Relaxed structures from a DFT study of atomic H adsorbed on amorphous SiO2 with 4.1 F per nm²

They can include metastable forms and reference structures, such as a clean host or a free molecule. Learned potentials proposed many of the starting structures, and made any amorphous part.

A slab (F6H7O54Si29, net moment 1 μB), relaxed in r2SCAN+rVV10 with the first 34 atoms held:
96
Lattice="12.0481 0 0 -0.1842 12.0409 0 0 0 27" pbc="T T F"
H 6.495 8.504 5
H 1.397 2.37 5.221
H 5.891 4.253 5.189
H 11.44 11.547 5.236
O 0.269 11.591 5.618
O 0.771 2.226 5.933
O 8.161 3.645 6.092
H 10.633 4.226 6.212
Si 6.606 3.958 6.436
Si 6.571 8.685 6.449
Si 0.771 0.764 6.654
O 7.192 10.182 6.744
H 2.94 4.14 6.884
Si 9.444 3.98 7.027
O 5.941 2.668 7.147
O 7.549 7.546 7.092
O 5.076 8.57 7.086
O 2.237 0.405 7.21
O 6.488 5.182 7.481
O 9.145 0.083 7.704
O 11.695 0.874 7.784
O 9.067 5.368 7.81
O 3.884 10.753 7.875
O 9.703 2.679 7.951
Si 7.654 6.183 7.968
Si 7.948 10.878 8
Si 3.326 0.06 8.346
Si 10.2 1.178 8.301
Si 4.285 9.267 8.312
O 8.806 9.659 8.647
O 2.967 8.441 8.835
O 6.863 11.426 9.101
O 5.329 9.28 9.562
O 2.308 11.819 9.685
Si 2.958 4.264 8.354
O 2.973 5.862 8.498
Si 5.348 2.511 8.637
O 4.481 1.148 8.659
O 4.334 3.704 9.006
O 1.733 3.563 9.182
O 7.336 6.474 9.522
O 6.627 2.623 9.62
Si 2.864 7.021 9.588
O 10.249 1.036 9.905
Si 9.225 9.527 10.217
O 1.449 6.795 10.348
O 10.76 9.927 10.435
O 4.166 7.034 10.568
Si 1.292 3.24 10.724
Si 7.118 11.559 10.708
O 11.729 3.056 10.77
O 8.995 8.034 10.769
O 9.05 3.145 10.868
Si 4.992 8.399 10.923
Si 10.382 2.196 11.039
Si 7.54 2.553 10.95
Si 7.685 7.108 10.957
Si 2.036 0.268 11.145
O 8.282 10.517 11.085
O 7.754 0.976 11.224
O 2.046 1.892 11.247
O 0.339 11.797 11.291
O 6.428 7.97 11.528
O 1.693 4.524 11.653
Si 11.607 10.45 11.703
O 5.833 11.289 11.666
Si 1.219 6.07 11.784
O 4.025 9.224 11.915
O 8.037 5.955 12.02
O 0.576 9.251 12.087
O 6.734 3.27 12.152
O 11.732 6.109 12.343
O 2.758 11.566 12.262
O 10.412 1.505 12.485
O 2.005 7.057 12.826
O 10.664 10.921 12.934
Si 3.406 10.263 12.988
F 4.366 3.604 13.15
Si 5.704 11.78 13.216
O 5.476 1.28 13.341
Si 1.258 8.432 13.316
Si 5.754 2.881 13.388
Si 8.529 5.695 13.519
Si 10.786 0.38 13.588
F 9.05 4.219 13.657
Si 11.321 6.545 13.867
O 9.72 6.697 13.944
O 2.355 9.451 13.927
O 4.605 10.837 13.912
F 7.085 11.552 13.958
F 0.18 0.73 14.126
O 0.042 7.92 14.273
F 7.326 5.876 14.506
H 8.913 0.063 14.752
O 9.799 0.422 14.847
F 11.77 5.411 14.859

A slab (F6H7O54Si29, net moment 1 μB), relaxed in r2SCAN+rVV10 with the first 34 atoms held:
96
Lattice="12.0481 0 0 -0.1842 12.0409 0 0 0 27" pbc="T T F"
H 6.495 8.504 5
H 1.397 2.37 5.221
H 5.891 4.253 5.189
H 11.44 11.547 5.236
O 0.269 11.591 5.618
O 0.771 2.226 5.933
O 8.161 3.645 6.092
H 10.633 4.226 6.212
Si 6.606 3.958 6.436
Si 6.571 8.685 6.449
Si 0.771 0.764 6.654
O 7.192 10.182 6.744
H 2.94 4.14 6.884
Si 9.444 3.98 7.027
O 5.941 2.668 7.147
O 7.549 7.546 7.092
O 5.076 8.57 7.086
O 2.237 0.405 7.21
O 6.488 5.182 7.481
O 9.145 0.083 7.704
O 11.695 0.874 7.784
O 9.067 5.368 7.81
O 3.884 10.753 7.875
O 9.703 2.679 7.951
Si 7.654 6.183 7.968
Si 7.948 10.878 8
Si 3.326 0.06 8.346
Si 10.2 1.178 8.301
Si 4.285 9.267 8.312
O 8.806 9.659 8.647
O 2.967 8.441 8.835
O 6.863 11.426 9.101
O 5.329 9.28 9.562
O 2.308 11.819 9.685
Si 3.013 4.297 8.33
O 3.011 5.892 8.467
O 4.471 1.164 8.659
Si 5.359 2.515 8.661
O 4.382 3.747 8.988
O 1.804 3.591 9.148
O 7.308 6.456 9.519
Si 2.848 7.024 9.577
O 6.537 2.621 9.782
O 10.347 1.1 9.902
Si 9.183 9.48 10.222
O 1.404 6.793 10.284
O 10.662 10.021 10.498
O 11.736 3.282 10.551
O 4.128 7.036 10.587
Si 1.306 3.314 10.667
O 9.007 7.963 10.737
Si 7.102 11.495 10.709
O 9.045 3.185 10.757
Si 10.458 2.37 10.912
Si 4.97 8.399 10.922
Si 7.612 2.445 10.978
Si 7.664 7.083 10.956
Si 1.999 0.289 11.134
O 7.958 0.87 11.055
O 8.147 10.349 11.099
O 1.961 1.922 11.211
O 0.312 11.818 11.344
O 6.407 7.956 11.519
O 1.712 4.577 11.633
Si 1.177 6.115 11.746
O 5.849 11.358 11.73
Si 11.409 10.611 11.802
O 3.992 9.267 11.868
O 7.984 5.926 12.03
O 11.708 6.101 12.346
O 0.232 9.36 12.339
O 2.736 11.612 12.26
O 10.721 1.835 12.402
O 7.094 2.811 12.473
O 1.922 7.184 12.731
O 10.36 11.259 12.873
Si 3.352 10.279 12.961
Si 1.131 8.479 13.361
Si 5.895 11.381 13.374
Si 10.264 0.714 13.459
Si 8.533 5.673 13.512
F 9.176 4.234 13.578
O 8.739 1.059 13.847
Si 7.372 1.922 13.815
O 6.187 0.837 13.933
Si 11.296 6.489 13.886
O 9.7 6.707 13.93
H 4.752 7.212 13.883
O 2.27 9.493 13.884
F 7.117 10.516 13.854
O 4.54 10.745 13.939
O 0.056 7.809 14.384
F 7.361 5.767 14.538
F 11.141 0.86 14.753
F 11.685 5.292 14.827
F 7.293 2.874 15.052
